Relaxed structures: Pm-3m VIr3(111) on Fm-3m Cu(111)

3 cells of VIr3(111) on 13 of Cu(111), with [11-2] along [3-41]; the film is strained by −2.2% and −2.2% in the plane and +0.9% along its normal. The learned potential PET-MAD placed the film on the substrate, for up to three pairs of terminations. DFT then relaxed up to 6 Å on each side of the interface, with the rest of the substrate held and the rest of the film rigid, and the same atoms of each slab alone.

The interface (78 Cu, 54 Ir and 18 V atoms), relaxed in r2SCAN+rVV10:
150
Lattice="-2.5239 8.7432 0 -6.3098 -6.5574 0 0 0 38.4" pbc="T T F"
Cu -6.309 -3.648 7.494
Cu -3.785 -3.648 7.494
Cu -7.571 -1.462 7.494
Cu -5.047 -1.462 7.494
Cu -2.523 -1.462 7.494
Cu -6.309 0.724 7.494
Cu -3.785 0.724 7.494
Cu -1.261 0.724 7.494
Cu -7.571 2.909 7.494
Cu -5.047 2.909 7.494
Cu -2.523 2.909 7.494
Cu -3.785 5.095 7.494
Cu -2.523 7.281 7.494
Cu -6.31 -5.106 9.521
Cu -5.048 -2.92 9.521
Cu -6.31 -0.734 9.521
Cu -3.786 -0.734 9.521
Cu -1.262 -0.734 9.521
Cu -7.572 1.452 9.521
Cu -5.048 1.452 9.521
Cu -2.524 1.452 9.521
Cu -6.31 3.638 9.521
Cu -3.786 3.638 9.521
Cu -1.262 3.638 9.521
Cu -5.048 5.823 9.521
Cu -2.524 5.823 9.521
Cu -5.043 -4.369 11.554
Cu -6.305 -2.184 11.554
Cu -3.781 -2.184 11.554
Cu -7.567 0.002 11.554
Cu -5.043 0.002 11.554
Cu -2.519 0.002 11.554
Cu -8.829 2.188 11.554
Cu -6.305 2.188 11.554
Cu -3.781 2.188 11.554
Cu -1.257 2.188 11.554
Cu -5.043 4.374 11.554
Cu -2.519 4.374 11.554
Cu -3.781 6.559 11.554
Cu -6.322 -3.633 13.586
Cu -3.78 -3.635 13.593
Cu -2.522 -1.457 13.602
Cu -7.57 -1.435 13.598
Cu -5.048 -1.443 13.588
Cu -3.795 0.74 13.618
Cu -1.282 0.733 13.603
Cu -6.312 0.761 13.601
Cu -7.585 2.935 13.601
Cu -5.041 2.928 13.621
Cu -2.532 2.917 13.614
Cu -3.772 5.104 13.605
Cu -2.525 7.303 13.609
Cu -6.369 -5.079 15.627
Cu -5.052 -2.904 15.591
Cu -6.282 -0.655 15.616
Cu -3.769 -0.73 15.642
Cu -6.321 3.661 15.649
Cu -1.273 3.685 15.628
Cu -5.014 5.809 15.642
Cu -1.268 -0.724 15.662
Cu -7.586 1.51 15.662
Cu -5.043 1.486 15.697
Cu -2.539 1.474 15.691
Cu -3.779 3.667 15.697
Cu -2.501 5.872 15.659
Cu -5.186 -4.378 17.612
Cu -3.75 -2.299 17.612
Cu -6.261 -2.064 17.575
Cu -2.457 0.001 17.719
Cu -7.481 0.075 17.702
Cu -0.059 0.054 17.724
Cu -6.325 2.161 17.725
Cu -2.542 4.51 17.711
Cu -3.795 6.54 17.735
Cu -4.881 -0.019 17.756
Cu -3.773 2.226 17.753
Cu -1.323 2.372 17.751
Cu -5.138 4.296 17.776
Ir -2.062 5.919 19.941
Ir -4.497 -4.238 19.966
Ir -6.465 -2.468 19.991
Ir -3.95 -1.65 19.979
Ir -1.402 -0.946 19.959
Ir -3.308 0.847 19.967
Ir -7.685 1.937 19.951
Ir -5.18 2.68 19.961
Ir -2.651 3.374 19.958
V -5.852 0.122 20.061
V -0.748 1.549 20.062
V -4.542 5.243 20.059
V -2.874 -0.609 22.031
V -6.665 3.04 22.02
V -1.614 4.49 22.021
Ir -6.019 -3.903 22.158
Ir -3.493 -3.148 22.166
Ir -5.409 -1.34 22.157
Ir -0.342 0.116 22.164
Ir -7.29 0.476 22.158
Ir -4.774 1.21 22.155
Ir -2.234 1.93 22.16
Ir -4.132 3.766 22.156
Ir -3.505 6.315 22.165
Ir -5.602 -5.348 24.369
V -4.97 -2.798 24.448
Ir -2.449 -2.067 24.372
Ir -6.869 -0.979 24.365
Ir -4.344 -0.247 24.366
Ir -1.819 0.48 24.368
Ir -6.236 1.574 24.366
V -3.709 2.302 24.447
Ir -1.187 3.032 24.365
Ir -5.603 4.123 24.366
Ir -3.081 4.851 24.368
V -2.447 7.401 24.45
V -5.811 0.116 26.533
V -0.763 1.573 26.533
V -4.549 5.216 26.533
Ir -4.553 -4.254 26.592
Ir -6.443 -2.434 26.592
Ir -3.921 -1.707 26.591
Ir -1.395 -0.977 26.592
Ir -3.291 0.847 26.592
Ir -7.707 1.936 26.591
Ir -5.181 2.666 26.592
Ir -2.659 3.393 26.591
Ir -2.029 5.947 26.592
Ir -6.027 -3.895 28.796
Ir -3.496 -3.165 28.799
Ir -5.393 -1.338 28.798
Ir -0.345 0.12 28.798
Ir -7.282 0.478 28.799
Ir -4.765 1.205 28.796
Ir -2.234 1.936 28.799
Ir -4.131 3.763 28.798
Ir -3.503 6.305 28.796
V -2.87 -0.613 28.9
V -6.656 3.03 28.9
V -1.608 4.487 28.9
V -4.969 -2.802 30.899
V -3.707 2.298 30.899
V -2.445 7.398 30.899
Ir -5.575 -5.356 30.959
Ir -2.455 -2.048 30.96
Ir -6.877 -1 30.96
Ir -4.313 -0.256 30.959
Ir -1.829 0.457 30.96
Ir -6.241 1.595 30.96
Ir -1.193 3.052 30.96
Ir -5.615 4.1 30.96
Ir -3.051 4.845 30.959

The strained slab of Pm-3m VIr3(111) alone (54 Ir and 18 V atoms), relaxed in r2SCAN+rVV10:
72
Lattice="-2.5239 8.7432 0 -6.3098 -6.5574 0 0 0 24" pbc="T T F"
Ir -4.551 -4.281 6.494
Ir -6.48 -2.423 6.502
Ir -3.907 -1.68 6.494
Ir -1.432 -0.966 6.502
Ir -3.289 0.82 6.494
Ir -7.693 1.963 6.494
Ir -5.218 2.677 6.502
Ir -2.645 3.42 6.494
Ir -2.027 5.92 6.494
V -5.817 0.119 6.571
V -0.769 1.576 6.571
V -4.555 5.219 6.571
V -2.888 -0.606 8.541
V -6.674 3.037 8.541
V -1.626 4.494 8.541
Ir -6.025 -3.89 8.677
Ir -3.503 -3.16 8.692
Ir -5.394 -1.338 8.677
Ir -0.346 0.12 8.677
Ir -7.289 0.483 8.692
Ir -4.763 1.21 8.677
Ir -2.241 1.94 8.692
Ir -4.132 3.763 8.677
Ir -3.501 6.31 8.677
Ir -5.603 -5.346 10.883
V -4.975 -2.796 10.95
Ir -2.448 -2.067 10.879
Ir -6.866 -0.976 10.879
Ir -4.341 -0.246 10.883
Ir -1.818 0.481 10.879
Ir -6.234 1.577 10.879
V -3.713 2.305 10.95
Ir -1.186 3.034 10.879
Ir -5.604 4.124 10.879
Ir -3.079 4.854 10.883
V -2.451 7.405 10.95
Ir -4.551 -4.252 13.11
Ir -6.441 -2.433 13.109
Ir -3.919 -1.705 13.109
Ir -1.393 -0.976 13.109
V -5.809 0.117 13.051
Ir -3.289 0.848 13.11
V -0.761 1.574 13.051
Ir -7.705 1.938 13.109
Ir -5.179 2.667 13.109
Ir -2.657 3.395 13.109
V -4.547 5.217 13.051
Ir -2.027 5.948 13.11
Ir -6.025 -3.894 15.314
Ir -3.494 -3.163 15.317
Ir -5.391 -1.336 15.316
Ir -0.343 0.121 15.316
Ir -7.28 0.48 15.317
Ir -4.763 1.207 15.314
Ir -2.232 1.937 15.317
Ir -4.129 3.764 15.316
Ir -3.501 6.307 15.314
V -2.868 -0.612 15.418
V -6.654 3.031 15.418
V -1.606 4.488 15.418
V -4.967 -2.801 17.417
V -3.705 2.299 17.417
V -2.443 7.4 17.417
Ir -5.573 -5.354 17.477
Ir -2.453 -2.046 17.478
Ir -6.875 -0.999 17.478
Ir -4.311 -0.254 17.477
Ir -1.827 0.458 17.478
Ir -6.239 1.596 17.478
Ir -1.191 3.054 17.478
Ir -5.613 4.101 17.478
Ir -3.049 4.846 17.477
